Relaxed structures: P42/mbc PdSe(001) on I-4 Cu2ZnGeTe4(001)

1 cell of PdSe(001) on 4 of Cu2ZnGeTe4(001), with [010] along [010]; the film is strained by +2.9% and +2.9% in the plane and −3.4% along its normal. The learned potential PET-MAD placed the film on the substrate, for up to three pairs of terminations. DFT then relaxed up to 6 Å on each side of the interface, with the rest of the substrate held and the rest of the film rigid, and the same atoms of each slab alone.

The interface (32 Cu, 16 Ge, 84 Pd, 84 Se, 64 Te and 16 Zn atoms), relaxed in r2SCAN+rVV10:
296
Lattice="0 11.9875 0 -11.9875 0 0 0 0 60.48" pbc="T T F"
Ge -4.625 3.976 7.493
Ge -10.619 9.97 7.493
Te -4.569 1.297 7.604
Te -10.562 7.291 7.604
Te -10.898 2.091 7.818
Te -1.075 3.926 7.829
Te -7.342 4.328 7.803
Te -4.904 8.085 7.818
Te -7.068 9.92 7.829
Te -1.348 10.322 7.803
Cu -2.358 0.535 8.615
Cu -8.352 6.529 8.615
Cu -3.079 2.947 9.237
Cu -9.073 8.94 9.237
Zn -11.928 0.183 9.306
Cu -9.02 3.017 9.313
Zn -0.08 5.886 9.324
Zn -5.934 6.177 9.306
Cu -3.026 9.011 9.313
Zn -6.074 11.88 9.324
Te -7.516 1.542 10.773
Te -4.536 4.47 10.781
Te -1.523 7.536 10.773
Te -10.53 10.464 10.781
Te -1.576 1.617 10.902
Te -10.462 4.445 10.867
Te -7.57 7.611 10.902
Te -4.468 10.438 10.867
Ge -8.991 0 12.344
Ge -2.997 0 12.344
Cu -5.994 2.997 12.344
Cu 0 2.997 12.344
Ge -8.991 5.994 12.344
Ge -2.997 5.994 12.344
Cu -5.994 8.991 12.344
Cu 0 8.991 12.344
Te -10.555 1.493 13.852
Te -4.562 1.493 13.852
Te -7.426 4.501 13.852
Te -1.432 4.501 13.852
Te -10.555 7.486 13.852
Te -4.562 7.486 13.852
Te -7.426 10.495 13.852
Te -1.432 10.495 13.852
Cu -5.994 0 15.327
Cu 0 0 15.327
Zn -8.991 2.997 15.327
Zn -2.997 2.997 15.327
Cu -5.994 5.994 15.327
Cu 0 5.994 15.327
Zn -8.991 8.991 15.327
Zn -2.997 8.991 15.327
Te -7.486 1.432 16.802
Te -1.493 1.432 16.802
Te -10.495 4.562 16.802
Te -4.501 4.562 16.802
Te -7.486 7.426 16.802
Te -1.493 7.426 16.802
Te -10.495 10.555 16.802
Te -4.501 10.555 16.802
Cu -8.991 0 18.309
Cu -2.997 0 18.309
Ge -5.994 2.997 18.309
Ge 0 2.997 18.309
Cu -8.991 5.994 18.309
Cu -2.997 5.994 18.309
Ge -5.994 8.991 18.309
Ge 0 8.991 18.309
Te -10.423 1.504 19.817
Te -4.429 1.504 19.817
Te -7.559 4.489 19.817
Te -1.565 4.489 19.817
Te -10.423 7.498 19.817
Te -4.429 7.498 19.817
Te -7.559 10.483 19.817
Te -1.565 10.483 19.817
Zn -5.994 0 21.291
Zn 0 0 21.291
Cu -8.991 2.997 21.291
Cu -2.997 2.997 21.291
Zn -5.994 5.994 21.291
Zn 0 5.994 21.291
Cu -8.991 8.991 21.291
Cu -2.997 8.991 21.291
Te -7.498 1.565 22.767
Te -1.504 1.565 22.767
Te -10.483 4.429 22.767
Te -4.489 4.429 22.767
Te -7.498 7.559 22.767
Te -1.504 7.559 22.767
Te -10.483 10.423 22.767
Te -4.489 10.423 22.767
Ge -8.991 0 24.274
Ge -2.997 0 24.274
Cu -5.994 2.997 24.274
Cu 0 2.997 24.274
Ge -8.991 5.994 24.274
Ge -2.997 5.994 24.274
Cu -5.994 8.991 24.274
Cu 0 8.991 24.274
Te -10.61 1.452 25.73
Te -7.324 4.577 25.741
Te -1.41 10.481 25.719
Te -4.633 1.456 25.843
Te -1.477 4.43 25.791
Te -10.553 7.524 25.803
Te -4.618 7.483 25.752
Te -7.439 10.459 25.831
Zn -8.942 2.995 26.977
Zn -2.984 8.946 27.122
Cu -0.067 6.009 27.154
Cu -0.077 11.986 27.238
Zn -3.008 2.906 27.326
Cu -6.03 6.103 27.367
Zn -8.947 8.891 27.395
Cu -6.034 11.9 27.438
Te -10.354 4.556 28.52
Te -4.485 4.652 28.722
Te -1.464 7.484 28.672
Te -10.586 10.511 28.655
Te -4.189 10.641 28.749
Te -1.577 1.317 28.792
Te -7.64 1.522 28.76
Te -7.091 7.842 28.849
Ge -11.294 2.405 29.706
Pd -6.671 5.513 30.122
Cu -6.094 11.792 30.118
Pd -9.72 0.589 30.236
Pd -0.281 9.326 30.155
Cu -3.116 6.257 30.304
Pd -8.69 3.317 30.403
Ge -3.961 8.585 30.491
Se -7.969 11.294 31.57
Se -2.318 2.651 31.832
Se -8.307 6.281 31.825
Se -10.561 8.621 31.793
Pd -8.131 8.804 31.804
Se -2.11 9.611 31.829
Se -4.509 0.402 31.898
Se -10.764 3.645 31.856
Se -4.764 5.34 31.853
Pd -10.841 6.135 31.881
Pd -2.055 0.172 31.987
Se -11.508 0.193 32.078
Pd -4.714 2.844 32.142
Se -1.329 6.094 32.06
Se -7.181 2.774 32.203
Se -5.71 8.836 32.215
Pd -11.073 10.221 33.548
Pd -7.803 0.863 33.586
Pd -1.752 4.197 33.598
Pd -7.719 4.681 33.628
Pd -1.843 7.944 33.644
Pd -5.171 10.773 33.637
Pd -11.05 2.003 33.665
Pd -5.114 6.964 33.675
Se -11.593 0.09 35.147
Se -7.292 2.753 35.169
Se -1.293 6.088 35.169
Se -5.646 8.853 35.214
Pd -2.096 0.096 35.305
Se -2.3 2.574 35.31
Pd -4.782 2.804 35.299
Pd -10.79 6.114 35.325
Se -8.317 6.333 35.319
Se -10.602 8.588 35.297
Se -4.567 0.349 35.357
Pd -8.133 8.806 35.364
Se -10.77 3.629 35.504
Se -4.78 5.301 35.484
Se -2.13 9.591 35.481
Se -8.136 11.28 35.477
Pd -8.91 3.053 37.029
Pd -0.676 3.177 37.03
Pd -6.671 5.73 37.03
Pd -2.916 5.854 37.029
Pd -3.999 9.048 37.029
Pd -0.245 9.171 37.03
Pd -6.237 11.722 37.03
Pd -9.992 11.848 37.03
Se -10.768 3.617 38.569
Se -4.775 5.29 38.569
Se -2.14 9.611 38.569
Se -8.133 11.283 38.569
Pd -2.117 0.117 38.725
Se -4.592 0.321 38.726
Se -2.322 2.592 38.726
Pd -4.798 2.797 38.726
Pd -10.791 6.109 38.725
Se -8.316 6.315 38.726
Se -10.586 8.585 38.726
Pd -8.111 8.79 38.725
Se -11.611 0.138 38.883
Se -7.29 2.775 38.883
Se -1.297 6.131 38.883
Se -5.618 8.768 38.882
Pd -7.854 0.915 40.421
Pd -11.046 1.997 40.421
Pd -1.736 4.237 40.422
Pd -7.73 4.67 40.422
Pd -5.053 6.909 40.422
Pd -1.86 7.991 40.421
Pd -11.171 10.23 40.422
Pd -5.176 10.663 40.421
Se -11.611 0.139 41.961
Se -7.29 2.775 41.961
Se -1.296 6.132 41.961
Se -5.618 8.769 41.961
Pd -2.117 0.117 42.118
Se -4.592 0.322 42.118
Se -2.322 2.592 42.12
Pd -4.798 2.798 42.119
Pd -10.791 6.11 42.119
Se -8.315 6.315 42.118
Se -10.586 8.585 42.119
Pd -8.111 8.791 42.118
Se -10.769 3.617 42.275
Se -4.776 5.29 42.275
Se -2.139 9.612 42.275
Se -8.133 11.283 42.275
Pd -8.91 3.053 43.814
Pd -0.676 3.177 43.814
Pd -6.671 5.73 43.815
Pd -2.916 5.854 43.813
Pd -3.999 9.048 43.813
Pd -0.245 9.171 43.814
Pd -6.237 11.722 43.814
Pd -9.992 11.848 43.814
Se -10.768 3.617 45.353
Se -4.775 5.29 45.353
Se -2.14 9.611 45.353
Se -8.133 11.283 45.353
Pd -2.117 0.117 45.51
Se -4.592 0.321 45.51
Se -2.322 2.592 45.51
Pd -4.798 2.797 45.51
Pd -10.791 6.109 45.51
Se -8.316 6.315 45.51
Se -10.586 8.585 45.511
Pd -8.111 8.79 45.509
Se -11.611 0.138 45.667
Se -7.29 2.775 45.667
Se -1.297 6.131 45.667
Se -5.618 8.768 45.666
Pd -7.854 0.915 47.206
Pd -11.046 1.997 47.206
Pd -1.736 4.237 47.206
Pd -7.73 4.67 47.206
Pd -5.053 6.909 47.206
Pd -1.86 7.991 47.206
Pd -11.171 10.23 47.206
Pd -5.176 10.663 47.205
Se -11.611 0.152 48.7
Se -7.265 2.769 48.729
Se -1.35 6.114 48.735
Se -8.401 6.431 48.725
Se -5.647 8.793 48.722
Pd -10.844 6.167 48.85
Pd -2.085 0.146 48.879
Se -4.567 0.315 48.917
Pd -4.787 2.806 48.921
Se -10.62 8.642 48.936
Pd -8.126 8.879 48.898
Se -2.294 2.628 48.953
Se -10.778 3.668 49.025
Se -2.088 9.634 49.016
Se -4.847 5.274 49.108
Se -8.082 11.346 49.125
Pd -6.983 5.629 50.446
Pd -10.002 0.071 50.542
Pd -8.842 3.316 50.542
Pd -4.083 9.496 50.516
Pd -2.858 5.623 50.624
Pd -0.241 9.261 50.647
Pd -0.635 3.331 50.691
Pd -6.204 11.935 50.738
Pd -10.787 6.472 51.834
Pd -2.101 0.535 52.011
Pd -4.721 3.191 51.98
Se -11.606 1.07 52.083
Se -10.641 4.043 52.1
Pd -5.773 7.476 52.083
Pd -8.088 9.229 52.059
Se -8.283 6.676 52.213
Se -2.136 10.002 52.191
Se -8.239 11.696 52.223
Se -7.21 2.841 52.312
Se -1.155 6.192 52.329
Se -5.695 9.828 52.333
Se -4.54 0.809 52.404
Pd -3.007 7.757 52.398
Se -2.295 2.937 52.477
Se -10.527 8.902 52.454
Se -4.283 5.652 52.799
Pd -11.925 10.829 52.839
Pd -6.636 5.015 53.053

The strained slab of P42/mbc PdSe(001) alone (84 Pd and 84 Se atoms), relaxed in r2SCAN+rVV10:
168
Lattice="0 11.9875 0 -11.9875 0 0 0 0 35.84" pbc="T T F"
Se -11.841 0.91 7.184
Se -6.969 1.922 7.192
Pd -6.93 4.316 7.179
Pd -11.928 10.502 7.151
Se -4.486 0.237 7.489
Se -2.359 2.625 7.474
Se -10.874 3.792 7.496
Se -8.009 11.036 7.535
Se -4.724 5.23 7.561
Se -2.154 9.619 7.558
Pd -2.087 0.083 7.83
Se -1.318 6.17 7.808
Se -8.366 6.262 7.766
Se -10.523 8.556 7.8
Se -5.579 8.679 7.8
Pd -4.753 2.782 7.85
Pd -10.843 6.136 7.923
Pd -8.043 8.689 7.963
Pd -8.96 2.671 8.276
Pd -9.923 0.117 8.384
Pd -11.437 2.197 9.327
Pd -1.78 4.197 9.278
Pd -5.125 10.655 9.275
Pd -7.445 0.666 9.351
Pd -5.068 6.848 9.4
Pd -1.835 8.009 9.403
Pd -7.819 4.789 9.566
Pd -11.217 9.987 9.577
Se -11.651 0.107 10.878
Se -7.277 2.751 10.893
Se -1.342 6.074 10.887
Se -5.591 8.779 10.878
Se -2.309 2.576 11.049
Pd -2.145 0.096 11.056
Se -4.632 0.296 11.052
Pd -4.796 2.782 11.06
Pd -10.843 6.078 11.126
Pd -8.074 8.771 11.107
Se -8.381 6.336 11.24
Se -10.817 3.6 11.285
Se -4.787 5.258 11.266
Se -10.53 8.507 11.261
Se -2.16 9.601 11.264
Se -8.116 11.245 11.287
Pd -8.926 3.031 12.809
Pd -0.693 3.154 12.81
Pd -6.688 5.707 12.81
Pd -2.933 5.831 12.809
Pd -4.016 9.025 12.809
Pd -0.261 9.148 12.81
Pd -6.254 11.7 12.809
Pd -10.009 11.826 12.81
Se -10.785 3.594 14.349
Se -4.792 5.267 14.348
Se -2.156 9.588 14.349
Se -8.15 11.26 14.349
Pd -2.133 0.094 14.505
Se -4.609 0.299 14.506
Se -2.339 2.57 14.506
Pd -4.815 2.775 14.505
Pd -10.808 6.087 14.505
Se -8.333 6.292 14.506
Se -10.603 8.562 14.506
Pd -8.128 8.768 14.505
Se -11.628 0.116 14.662
Se -7.307 2.752 14.662
Se -1.313 6.109 14.662
Se -5.635 8.746 14.662
Pd -7.87 0.893 16.201
Pd -11.063 1.974 16.201
Pd -1.753 4.214 16.202
Pd -7.747 4.647 16.201
Pd -5.07 6.887 16.201
Pd -1.877 7.968 16.201
Pd -11.187 10.208 16.202
Pd -5.193 10.64 16.201
Se -11.628 0.116 17.741
Se -7.307 2.752 17.741
Se -1.313 6.11 17.741
Se -5.635 8.746 17.741
Pd -2.134 0.095 17.898
Se -4.609 0.299 17.898
Se -2.338 2.57 17.899
Pd -4.815 2.775 17.899
Pd -10.808 6.088 17.898
Se -8.332 6.293 17.898
Se -10.603 8.563 17.899
Pd -8.128 8.769 17.898
Se -10.786 3.595 18.055
Se -4.793 5.267 18.055
Se -2.155 9.589 18.054
Se -8.149 11.261 18.055
Pd -8.926 3.031 19.594
Pd -0.693 3.154 19.594
Pd -6.688 5.707 19.595
Pd -2.933 5.831 19.593
Pd -4.016 9.025 19.593
Pd -0.261 9.148 19.594
Pd -6.254 11.7 19.594
Pd -10.009 11.826 19.594
Se -10.785 3.594 21.133
Se -4.792 5.267 21.133
Se -2.156 9.588 21.133
Se -8.15 11.26 21.133
Pd -2.133 0.094 21.29
Se -4.609 0.299 21.29
Se -2.339 2.57 21.29
Pd -4.815 2.775 21.29
Pd -10.808 6.087 21.29
Se -8.333 6.292 21.29
Se -10.603 8.562 21.291
Pd -8.128 8.768 21.289
Se -11.628 0.116 21.447
Se -7.307 2.752 21.447
Se -1.313 6.109 21.447
Se -5.635 8.746 21.446
Pd -7.87 0.893 22.985
Pd -11.063 1.974 22.986
Pd -1.753 4.214 22.986
Pd -7.747 4.647 22.986
Pd -5.07 6.887 22.986
Pd -1.877 7.968 22.985
Pd -11.187 10.208 22.986
Pd -5.193 10.64 22.985
Se -11.627 0.129 24.48
Se -7.282 2.746 24.509
Se -1.367 6.091 24.514
Se -8.418 6.409 24.505
Se -5.664 8.771 24.502
Pd -10.86 6.144 24.63
Pd -2.101 0.123 24.659
Se -4.584 0.293 24.697
Se -2.311 2.606 24.733
Pd -4.803 2.783 24.701
Se -10.637 8.619 24.716
Pd -8.143 8.857 24.678
Se -10.795 3.645 24.805
Se -2.105 9.611 24.796
Se -4.864 5.251 24.888
Se -8.099 11.323 24.904
Pd -7 5.606 26.225
Pd -10.018 0.048 26.321
Pd -8.859 3.293 26.322
Pd -4.1 9.473 26.296
Pd -2.875 5.6 26.404
Pd -0.258 9.238 26.427
Pd -0.652 3.308 26.471
Pd -6.221 11.912 26.518
Pd -10.804 6.45 27.614
Pd -2.117 0.513 27.791
Pd -4.738 3.169 27.76
Pd -8.105 9.206 27.839
Se -11.623 1.047 27.863
Se -10.657 4.02 27.879
Pd -5.79 7.453 27.863
Se -8.3 6.654 27.993
Se -2.153 9.979 27.971
Se -8.256 11.673 28.003
Se -7.227 2.818 28.092
Se -1.172 6.169 28.109
Se -5.711 9.805 28.113
Se -4.557 0.786 28.183
Pd -3.024 7.734 28.177
Se -10.544 8.879 28.233
Se -2.312 2.915 28.256
Se -4.3 5.629 28.579
Pd -11.941 10.807 28.619
Pd -6.653 4.993 28.833
